Relaxed structures: Ca3AlO

In Ca3AlO, every Ca atom was replaced by Sr or Ba. Each began in the structure of Ca3AlO, and the atoms and the lattice relaxed within its symmetry.

Ca3AlO (Pm-3m), relaxed in PBEsol+D3(BJ) (VASP):
{"group": "Pm-3m", "cell": {"a": 4.72}, "sites": [["Al", "1a", 0, 0, 0], ["Ca", "3c", 0, 0.5, 0.5], ["O", "1b", 0.5, 0.5, 0.5]]}

Ca3AlO (Pm-3m), relaxed in TM (VASP):
{"group": "Pm-3m", "cell": {"a": 4.818}, "sites": [["Al", "1a", 0, 0, 0], ["Ca", "3c", 0, 0.5, 0.5], ["O", "1b", 0.5, 0.5, 0.5]]}

Ca3AlO (Pm-3m), relaxed in LAK (VASP):
{"group": "Pm-3m", "cell": {"a": 4.841}, "sites": [["Al", "1a", 0, 0, 0], ["Ca", "3c", 0, 0.5, 0.5], ["O", "1b", 0.5, 0.5, 0.5]]}

Ca3AlO (Pm-3m), relaxed in vdW-DF-C09 (SIESTA):
{"group": "Pm-3m", "cell": {"a": 4.786}, "sites": [["Al", "1a", 0, 0, 0], ["Ca", "3c", 0, 0.5, 0.5], ["O", "1b", 0.5, 0.5, 0.5]]}

Sr3AlO (Pm-3m), relaxed in PBEsol+D3(BJ) (VASP):
{"group": "Pm-3m", "cell": {"a": 5.049}, "sites": [["Al", "1a", 0, 0, 0], ["O", "1b", 0.5, 0.5, 0.5], ["Sr", "3c", 0, 0.5, 0.5]]}

Sr3AlO (Pm-3m), relaxed in TM (VASP):
{"group": "Pm-3m", "cell": {"a": 5.147}, "sites": [["Al", "1a", 0, 0, 0], ["O", "1b", 0.5, 0.5, 0.5], ["Sr", "3c", 0, 0.5, 0.5]]}

Sr3AlO (Pm-3m), relaxed in LAK (VASP):
{"group": "Pm-3m", "cell": {"a": 5.195}, "sites": [["Al", "1a", 0, 0, 0], ["O", "1b", 0.5, 0.5, 0.5], ["Sr", "3c", 0, 0.5, 0.5]]}

Sr3AlO (Pm-3m), relaxed in vdW-DF-C09 (SIESTA):
{"group": "Pm-3m", "cell": {"a": 5.112}, "sites": [["Al", "1a", 0, 0, 0], ["O", "1b", 0.5, 0.5, 0.5], ["Sr", "3c", 0, 0.5, 0.5]]}

Ba3AlO (Pm-3m), unstable to distortion according to a learned potential, relaxed in PBEsol+D3(BJ) (VASP):
{"group": "Pm-3m", "cell": {"a": 5.305}, "sites": [["Al", "1a", 0, 0, 0], ["Ba", "3c", 0, 0.5, 0.5], ["O", "1b", 0.5, 0.5, 0.5]]}

Ba3AlO (Pm-3m), unstable to distortion according to a learned potential, relaxed in TM (VASP):
{"group": "Pm-3m", "cell": {"a": 5.42}, "sites": [["Al", "1a", 0, 0, 0], ["Ba", "3c", 0, 0.5, 0.5], ["O", "1b", 0.5, 0.5, 0.5]]}

Ba3AlO (Pm-3m), unstable to distortion according to a learned potential, relaxed in LAK (VASP):
{"group": "Pm-3m", "cell": {"a": 5.525}, "sites": [["Al", "1a", 0, 0, 0], ["Ba", "3c", 0, 0.5, 0.5], ["O", "1b", 0.5, 0.5, 0.5]]}

Ba3AlO (Pm-3m), unstable to distortion according to a learned potential, relaxed in vdW-DF-C09 (SIESTA):
{"group": "Pm-3m", "cell": {"a": 5.4}, "sites": [["Al", "1a", 0, 0, 0], ["Ba", "3c", 0, 0.5, 0.5], ["O", "1b", 0.5, 0.5, 0.5]]}

Ba3AlO (Pm-3m), held on the lattice of Ca3AlO, relaxed in r2SCAN (our DFT code):
{"group": "Pm-3m", "cell": {"a": 4.823}, "sites": [["Al", "1a", 0, 0, 0], ["Ba", "3c", 0, 0.5, 0.5], ["O", "1b", 0.5, 0.5, 0.5]]}

Ba3AlO (Pm-3m), held on the lattice of Ca3AlO, relaxed in PBEsol (our DFT code):
{"group": "Pm-3m", "cell": {"a": 4.783}, "sites": [["Al", "1a", 0, 0, 0], ["Ba", "3c", 0, 0.5, 0.5], ["O", "1b", 0.5, 0.5, 0.5]]}

Ba3AlO (Pm-3m), held on the lattice of Ca3AlO, relaxed in PBEsol+D3(BJ) (VASP):
{"group": "Pm-3m", "cell": {"a": 4.72}, "sites": [["Al", "1a", 0, 0, 0], ["Ba", "3c", 0, 0.5, 0.5], ["O", "1b", 0.5, 0.5, 0.5]]}

Ba3AlO (Pm-3m), held on the lattice of Ca3AlO, relaxed in TM (VASP):
{"group": "Pm-3m", "cell": {"a": 4.814}, "sites": [["Al", "1a", 0, 0, 0], ["Ba", "3c", 0, 0.5, 0.5], ["O", "1b", 0.5, 0.5, 0.5]]}

Ba3AlO (Pm-3m), held on the lattice of Ca3AlO, relaxed in LAK (VASP):
{"group": "Pm-3m", "cell": {"a": 4.841}, "sites": [["Al", "1a", 0, 0, 0], ["Ba", "3c", 0, 0.5, 0.5], ["O", "1b", 0.5, 0.5, 0.5]]}

Ba3AlO (Pm-3m), held on the lattice of Ca3AlO, relaxed in HSE06 (our DFT code):
{"group": "Pm-3m", "cell": {"a": 4.838}, "sites": [["Al", "1a", 0, 0, 0], ["Ba", "3c", 0, 0.5, 0.5], ["O", "1b", 0.5, 0.5, 0.5]]}

Ba3AlO (Pm-3m), held on the lattice of Ca3AlO, relaxed in vdW-DF-C09 (SIESTA):
{"group": "Pm-3m", "cell": {"a": 4.786}, "sites": [["Al", "1a", 0, 0, 0], ["Ba", "3c", 0, 0.5, 0.5], ["O", "1b", 0.5, 0.5, 0.5]]}
